Relaxed structures: CuGa2 with Pt on 1 of 7 Cu sites and Pb on 3 of 14 Ga sites

The cell and atoms relaxed within their starting symmetry. The learned potential PET-MAD chose the sites of any additives.

The crystal (Cu6Ga11Pb3Pt), relaxed in r2SCAN:
21
Lattice="6.7603 -0.0657 -0.0229 1.278 7.128 -0.0791 2.6542 2.0846 7.6176" pbc="T T T"
Cu 6.399 0.025 -0.02
Ga 4.581 1.841 0.459
Ga 7.065 4.836 0.784
Cu 5.238 6.521 0.751
Ga 1.891 0.805 1.073
Ga 4.744 4.049 1.797
Pt 2.362 5.728 1.988
Ga 7.215 7.433 2.321
Pb 2.206 2.972 2.88
Cu 6.768 4.672 3.372
Pb 4.628 6.716 3.662
Ga 6.202 2.209 3.987
Cu 4.563 3.976 4.389
Ga 8.515 6.013 4.499
Ga 3.423 1.95 5.406
Cu 7.964 3.402 5.532
Ga 6.274 5.261 5.896
Ga 8.724 8.032 5.998
Cu 5.645 2.718 6.408
Pb 3.348 4.772 6.791
Ga 5.932 7.472 7.161
